Relaxed structures from a DFT study of SiCl3CH3 adsorbed on Si-terminated ZrSi2(021) (axes c < a < b)

They can include metastable forms and reference structures, such as a clean host or a free molecule. Learned potentials proposed many of the starting structures, and made any amorphous part.

A slab (CCl3H3Si37Zr18), relaxed in rev-vdW-DF2 with the first 30 atoms held:
62
Lattice="9.9472 0 0 -3.7619 9.2084 0 0 0 27.5" pbc="T T F"
Si 2.498 0.55 6
Si 4.559 3.619 6
Si 6.621 6.689 6
Si 7.399 1.712 6.352
Si -0.487 4.781 6.352
Si 1.575 7.851 6.352
Zr 9.669 0.187 7.045
Zr 1.783 3.256 7.045
Zr 3.845 6.326 7.045
Zr 4.782 1.242 7.301
Zr 6.844 4.311 7.301
Zr -1.041 7.381 7.301
Si -0.833 2.787 7.993
Si 1.229 5.856 7.993
Si 3.291 8.926 7.993
Si 2.007 0.879 8.345
Si 4.068 3.949 8.345
Si 6.13 7.018 8.345
Si 5.917 2.707 9.291
Si -1.969 5.777 9.291
Si 0.093 8.846 9.291
Si 8.756 0.8 9.642
Si 0.871 3.869 9.642
Si 2.932 6.939 9.642
Zr 3.141 2.345 10.335
Zr 5.202 5.414 10.335
Zr -2.683 8.484 10.335
Zr 6.14 0.33 10.591
Zr 8.202 3.4 10.591
Zr 0.316 6.469 10.591
Si 0.516 1.883 11.277
Si 2.575 4.95 11.279
Si 4.636 8.02 11.286
Si 5.394 3.056 11.665
Si -2.492 6.127 11.662
Si -0.426 9.198 11.663
Si 7.225 1.825 12.597
Si -0.664 4.9 12.595
Si 1.404 7.969 12.596
Si 2.261 2.935 13.004
Si 4.317 6.001 13.009
Si -3.565 9.087 12.989
Zr 4.564 1.389 13.647
Zr 6.622 4.46 13.636
Zr -1.268 7.532 13.632
Zr -0.393 2.495 13.87
Zr 1.666 5.559 13.87
Zr 3.733 8.628 13.899
Si 1.813 1.005 14.527
Si 3.87 4.07 14.534
Si 5.966 7.149 14.482
Si 7.029 1.973 14.934
Si -0.864 5.035 14.934
Si 1.189 8.094 14.931
H -2.794 8.433 17.118
Cl 3.81 8.387 17.649
Cl 5.526 5.528 17.882
C -2.962 8.386 18.205
H 0.731 0.204 18.595
Si 5.423 7.468 18.559
H -2.11 7.878 18.679
Cl 5.035 7.415 20.573

A slab (CCl3H3Si37Zr18), relaxed in rev-vdW-DF2 with the first 30 atoms held:
62
Lattice="9.9472 0 0 -3.7619 9.2084 0 0 0 27.5" pbc="T T F"
Si 2.498 0.55 6
Si 4.559 3.619 6
Si 6.621 6.689 6
Si 7.399 1.712 6.352
Si -0.487 4.781 6.352
Si 1.575 7.851 6.352
Zr 9.669 0.187 7.045
Zr 1.783 3.256 7.045
Zr 3.845 6.326 7.045
Zr 4.782 1.242 7.301
Zr 6.844 4.311 7.301
Zr -1.041 7.381 7.301
Si -0.833 2.787 7.993
Si 1.229 5.856 7.993
Si 3.291 8.926 7.993
Si 2.007 0.879 8.345
Si 4.068 3.949 8.345
Si 6.13 7.018 8.345
Si 5.917 2.707 9.291
Si -1.969 5.777 9.291
Si 0.093 8.846 9.291
Si 8.756 0.8 9.642
Si 0.871 3.869 9.642
Si 2.932 6.939 9.642
Zr 3.141 2.345 10.335
Zr 5.202 5.414 10.335
Zr -2.683 8.484 10.335
Zr 6.14 0.33 10.591
Zr 8.202 3.4 10.591
Zr 0.316 6.469 10.591
Si 0.514 1.882 11.277
Si 2.576 4.951 11.277
Si 4.638 8.02 11.275
Si 5.393 3.061 11.668
Si -2.493 6.129 11.669
Si -0.433 9.197 11.668
Si 7.22 1.832 12.596
Si -0.663 4.9 12.591
Si 1.396 7.97 12.596
Si 2.258 2.938 12.997
Si 4.318 6.002 13
Si -3.562 9.08 13
Zr 4.558 1.393 13.646
Zr 6.624 4.462 13.652
Zr -1.264 7.528 13.653
Zr -0.395 2.491 13.87
Zr 1.668 5.562 13.87
Zr 3.73 8.63 13.857
Si 1.818 1.018 14.529
Si 3.868 4.07 14.529
Si 5.935 7.149 14.505
Si 7.028 1.956 14.935
Si -0.853 5.027 14.929
Si 1.209 8.102 14.935
H 4.931 7.831 17.362
Cl 6.429 4.811 17.717
Cl -1.654 7.581 17.71
C 5.154 7.684 18.43
Si 6.678 6.658 18.602
H 4.303 7.177 18.908
H 5.304 8.664 18.905
Cl 7.15 6.345 20.574

A slab (CCl3H3Si37Zr18), relaxed in rev-vdW-DF2 with the first 30 atoms held:
62
Lattice="9.9472 0 0 -3.7619 9.2084 0 0 0 27.5" pbc="T T F"
Si 2.498 0.55 6
Si 4.559 3.619 6
Si 6.621 6.689 6
Si 7.399 1.712 6.352
Si -0.487 4.781 6.352
Si 1.575 7.851 6.352
Zr 9.669 0.187 7.045
Zr 1.783 3.256 7.045
Zr 3.845 6.326 7.045
Zr 4.782 1.242 7.301
Zr 6.844 4.311 7.301
Zr -1.041 7.381 7.301
Si -0.833 2.787 7.993
Si 1.229 5.856 7.993
Si 3.291 8.926 7.993
Si 2.007 0.879 8.345
Si 4.068 3.949 8.345
Si 6.13 7.018 8.345
Si 5.917 2.707 9.291
Si -1.969 5.777 9.291
Si 0.093 8.846 9.291
Si 8.756 0.8 9.642
Si 0.871 3.869 9.642
Si 2.932 6.939 9.642
Zr 3.141 2.345 10.335
Zr 5.202 5.414 10.335
Zr -2.683 8.484 10.335
Zr 6.14 0.33 10.591
Zr 8.202 3.4 10.591
Zr 0.316 6.469 10.591
Si 0.514 1.883 11.285
Si 2.576 4.951 11.279
Si 4.637 8.02 11.285
Si 5.397 3.057 11.662
Si -2.49 6.125 11.662
Si -0.426 9.197 11.662
Si 7.228 1.827 12.59
Si -0.66 4.895 12.596
Si 1.404 7.968 12.596
Si 2.261 2.94 13.004
Si 4.32 6.004 13.005
Si -3.567 9.077 13.002
Zr 4.562 1.39 13.639
Zr 6.624 4.459 13.639
Zr -1.264 7.53 13.631
Zr -0.394 2.49 13.892
Zr 1.668 5.561 13.871
Zr 3.732 8.632 13.889
Si 1.83 1.001 14.507
Si 3.876 4.077 14.537
Si 5.95 7.137 14.51
Si 7.014 1.969 14.922
Si -0.862 5.042 14.932
Si 1.193 8.1 14.933
H -2.667 8.514 17.073
Cl -0.374 2.305 17.682
Cl 3.96 8.728 17.727
C -2.795 8.622 18.162
Si 9.406 0.42 18.508
H -2.897 7.624 18.611
H -1.907 9.119 18.578
Cl 9.108 0.654 20.524

A slab (CCl3H3Si37Zr18), relaxed in rev-vdW-DF2 with the first 30 atoms held:
62
Lattice="9.9472 0 0 -3.7619 9.2084 0 0 0 27.5" pbc="T T F"
Si 2.498 0.55 6
Si 4.559 3.619 6
Si 6.621 6.689 6
Si 7.399 1.712 6.352
Si -0.487 4.781 6.352
Si 1.575 7.851 6.352
Zr 9.669 0.187 7.045
Zr 1.783 3.256 7.045
Zr 3.845 6.326 7.045
Zr 4.782 1.242 7.301
Zr 6.844 4.311 7.301
Zr -1.041 7.381 7.301
Si -0.833 2.787 7.993
Si 1.229 5.856 7.993
Si 3.291 8.926 7.993
Si 2.007 0.879 8.345
Si 4.068 3.949 8.345
Si 6.13 7.018 8.345
Si 5.917 2.707 9.291
Si -1.969 5.777 9.291
Si 0.093 8.846 9.291
Si 8.756 0.8 9.642
Si 0.871 3.869 9.642
Si 2.932 6.939 9.642
Zr 3.141 2.345 10.335
Zr 5.202 5.414 10.335
Zr -2.683 8.484 10.335
Zr 6.14 0.33 10.591
Zr 8.202 3.4 10.591
Zr 0.316 6.469 10.591
Si 0.514 1.882 11.275
Si 2.576 4.951 11.277
Si 4.638 8.021 11.277
Si 5.391 3.058 11.668
Si -2.492 6.13 11.668
Si -0.431 9.199 11.669
Si 7.22 1.831 12.595
Si -0.665 4.902 12.596
Si 1.399 7.969 12.591
Si 2.262 2.942 13
Si 4.32 6.007 12.997
Si -3.568 9.072 13
Zr 6.62 4.462 13.646
Zr 4.559 1.389 13.653
Zr -1.262 7.532 13.652
Zr -0.393 2.491 13.857
Zr 1.667 5.561 13.87
Zr 3.73 8.632 13.871
Si 1.811 1.011 14.505
Si 3.88 4.089 14.529
Si 5.93 7.14 14.528
Si 7.033 1.963 14.935
Si -0.858 5.026 14.936
Si 1.209 8.096 14.93
H 0.839 1.785 17.358
Cl 4.194 1.466 17.694
Cl -1.489 7.944 17.731
C 1.061 1.641 18.426
Si 2.564 0.583 18.6
H 0.201 1.157 18.91
H 1.234 2.621 18.893
Cl 3.038 0.278 20.573

A slab (CCl3H3Si37Zr18), relaxed in rev-vdW-DF2 with the first 30 atoms held:
62
Lattice="9.9472 0 0 -3.7619 9.2084 0 0 0 27.5" pbc="T T F"
Si 2.498 0.55 6
Si 4.559 3.619 6
Si 6.621 6.689 6
Si 7.399 1.712 6.352
Si -0.487 4.781 6.352
Si 1.575 7.851 6.352
Zr 9.669 0.187 7.045
Zr 1.783 3.256 7.045
Zr 3.845 6.326 7.045
Zr 4.782 1.242 7.301
Zr 6.844 4.311 7.301
Zr -1.041 7.381 7.301
Si -0.833 2.787 7.993
Si 1.229 5.856 7.993
Si 3.291 8.926 7.993
Si 2.007 0.879 8.345
Si 4.068 3.949 8.345
Si 6.13 7.018 8.345
Si 5.917 2.707 9.291
Si -1.969 5.777 9.291
Si 0.093 8.846 9.291
Si 8.756 0.8 9.642
Si 0.871 3.869 9.642
Si 2.932 6.939 9.642
Zr 3.141 2.345 10.335
Zr 5.202 5.414 10.335
Zr -2.683 8.484 10.335
Zr 6.14 0.33 10.591
Zr 8.202 3.4 10.591
Zr 0.316 6.469 10.591
Si 0.514 1.881 11.279
Si 2.574 4.951 11.286
Si 4.639 8.022 11.277
Si 5.393 3.057 11.662
Si -2.488 6.129 11.663
Si -0.43 9.195 11.665
Si 7.222 1.831 12.595
Si -0.658 4.899 12.596
Si 1.401 7.964 12.597
Si 2.255 2.932 13.009
Si 4.32 6.018 12.989
Si -3.563 9.073 13.003
Zr 4.56 1.39 13.637
Zr 6.618 4.462 13.632
Zr -1.26 7.528 13.647
Zr -0.396 2.489 13.87
Zr 1.671 5.559 13.897
Zr 3.73 8.634 13.87
Si 1.807 1 14.534
Si 3.904 4.08 14.482
Si 5.936 7.144 14.527
Si 7.021 1.966 14.935
Si -0.873 5.025 14.932
Si 1.205 8.111 14.934
H 5.094 5.351 17.119
Cl 1.751 5.289 17.666
Cl 3.482 2.437 17.874
C 4.929 5.3 18.206
Si 3.373 4.373 18.562
H 4.857 6.324 18.6
H 5.785 4.793 18.675
Cl 2.996 4.307 20.578
